Relaxed surfaces of MnSiCoRh (F-43m)

Miller indices refer to the conventional cell with roughly a = 5.8 Å. A slab's termination, or an adsorbate's site, needn't be the most stable one. Unless it was free, the lattice is the bulk crystal's, which may come from another functional.

A (110) slab (5 Co, 5 Mn, 5 Rh and 5 Si atoms, net moment 25.9 μB), relaxed in r2SCAN:
20
Lattice="4.0982 0 0 0 5.7957 0 0 0 22.5364" pbc="T T F"
Mn 0 0.057 6.98
Rh 2.049 4.291 7.228
Co 2.049 1.538 7.268
Si 0 2.896 7.251
Rh 0 1.411 9.237
Co 0 4.351 9.213
Si 2.049 5.783 9.155
Mn 2.049 2.889 9.258
Co 2.049 1.423 11.268
Si 0 2.872 11.268
Rh 2.049 4.355 11.268
Mn 0 5.774 11.268
Rh 0 1.411 13.3
Mn 2.049 2.889 13.278
Co 0 4.351 13.324
Si 2.049 5.783 13.382
Co 2.049 1.538 15.269
Si 0 2.896 15.285
Rh 2.049 4.291 15.308
Mn 0 0.057 15.556

A (331) slab (8 Co, 8 Mn, 8 Rh and 8 Si atoms, net moment 42.5 μB), relaxed in r2SCAN with the first 12 atoms held:
32
Lattice="4.0982 0 0 2.0491 8.9318 0 0 0 24.6446" pbc="T T F"
Si 4.098 3.761 10.494
Co 2.049 2.35 10.826
Mn 4.098 0.94 11.159
Rh 4.098 8.462 11.491
Si 2.049 7.051 11.824
Co 4.098 5.641 12.156
Mn 2.049 4.231 12.489
Rh 4.098 2.821 12.821
Si 2.049 1.41 13.153
Co 0 0 13.486
Mn 4.098 7.522 13.818
Rh 2.049 6.111 14.151
Mn 4.099 0.022 7.137
Rh 4.098 7.448 7.62
Si 2.049 6.094 7.9
Mn 2.049 3.313 8.258
Co 4.098 4.791 8.255
Rh 4.098 1.887 8.884
Si 2.049 0.484 9.116
Co 2.049 8 9.508
Mn 4.098 6.576 9.886
Rh 2.049 5.142 10.182
Si 4.099 4.738 14.549
Co 2.049 3.333 14.81
Mn 4.098 1.883 15.108
Rh 2.049 0.427 15.569
Si 2.049 8.011 15.76
Co 4.098 6.675 16.069
Mn 2.049 5.296 16.649
Rh 4.099 3.722 16.775
Si 2.05 2.386 16.994
Co 4.098 1.003 17.309

A (111) slab (4 Co, 4 Mn, 4 Rh and 4 Si atoms, net moment 20.7 μB), relaxed in r2SCAN with the first 6 atoms held:
16
Lattice="4.0982 0 0 -2.0491 3.5491 0 0 0 26.8881" pbc="T T F"
Si 2.049 1.183 11.353
Co 0 0 12.189
Mn 0 2.366 13.026
Rh 2.049 1.183 13.862
Si 0 0 14.699
Co 0 2.366 15.535
Rh 0 0 7.279
Si 0 2.366 8.023
Co 2.049 1.183 8.814
Mn 0 0 9.677
Rh 0 2.366 10.521
Mn 2.049 1.183 16.36
Rh 0 0 17.212
Si 0 2.366 18.056
Co 2.049 1.183 18.814
Mn 0 0 19.815

A (211) slab (9 Co, 9 Mn, 9 Rh and 9 Si atoms, net moment 46.8 μB), relaxed in r2SCAN with the first 12 atoms held:
36
Lattice="4.0982 0 0 0 10.0385 0 0 0 23.8044" pbc="T T F"
Mn 0 0 10.719
Rh 0 2.51 10.719
Si 0 5.019 10.719
Co 0 7.529 10.719
Si 2.049 1.673 11.902
Co 2.049 4.183 11.902
Mn 2.049 6.692 11.902
Rh 2.049 9.202 11.902
Co 0 0.837 13.085
Mn 0 3.346 13.085
Rh 0 5.856 13.085
Si 0 8.365 13.085
Mn 2.049 0.037 7.072
Rh 2.049 2.616 7.287
Si 2.049 5.07 7.332
Co 2.049 7.478 7.271
Mn 0 6.638 8.223
Si 0 1.674 8.307
Co 0 4.167 8.337
Rh 0 9.203 8.346
Co 2.049 0.842 9.519
Si 2.049 8.383 9.502
Mn 2.049 3.36 9.567
Rh 2.049 5.875 9.602
Co 2.049 7.531 14.223
Mn 2.049 10.029 14.215
Rh 2.049 2.507 14.278
Si 2.049 5.009 14.281
Co 0 4.146 15.434
Si 0 1.708 15.503
Mn 0 6.711 15.518
Rh 0 9.266 15.498
Si 2.049 8.307 16.42
Co 2.049 0.68 16.462
Rh 2.049 5.845 16.514
Mn 2.049 3.238 16.748
